Relaxed surfaces of Fe3Zn2Ag3 (P4/mmm)

Miller indices refer to the conventional cell with roughly a = 2.9 Å, c = 13.4 Å. A slab's termination, or an adsorbate's site, needn't be the most stable one. Unless it was free, the lattice is the bulk crystal's, which may come from another functional.

A (001) slab (6 Ag, 6 Fe and 4 Zn atoms), relaxed in r2SCAN with the first 10 atoms held:
16
Lattice="2.9541 0 0 0 2.9541 0 0 0 38.6234" pbc="T T F"
Fe 0 0 11.741
Fe 1.477 1.477 13.061
Zn 0 0 14.535
Ag 1.477 1.477 16.282
Ag 0 0 18.302
Ag 1.477 1.477 20.322
Zn 0 0 22.068
Fe 1.477 1.477 23.542
Fe 0 0 24.863
Fe 1.477 1.477 26.183
Ag 1.477 1.477 7.231
Zn 0 0 8.927
Fe 1.477 1.477 10.423
Zn 0 0 27.645
Ag 1.477 1.477 29.407
Ag 0 0 31.38

A (001) slab (6 Ag, 6 Fe and 4 Zn atoms, net moment 0.1 μB), relaxed in r2SCAN with the first 9 atoms held:
16
Lattice="2.9541 0 0 0 2.9541 0 0 0 38.8965" pbc="T T F"
Zn 0 0 12.789
Ag 1.477 1.477 14.535
Ag 0 0 16.555
Ag 1.477 1.477 18.575
Zn 0 0 20.322
Fe 1.477 1.477 21.796
Fe 0 0 23.116
Fe 1.477 1.477 24.436
Zn 0 0 25.91
Zn 0 0 7.234
Fe 1.477 1.477 8.648
Fe 0 0 9.999
Fe 1.477 1.477 11.309
Ag 1.477 1.477 27.654
Ag 0 0 29.687
Ag 1.477 1.477 31.642
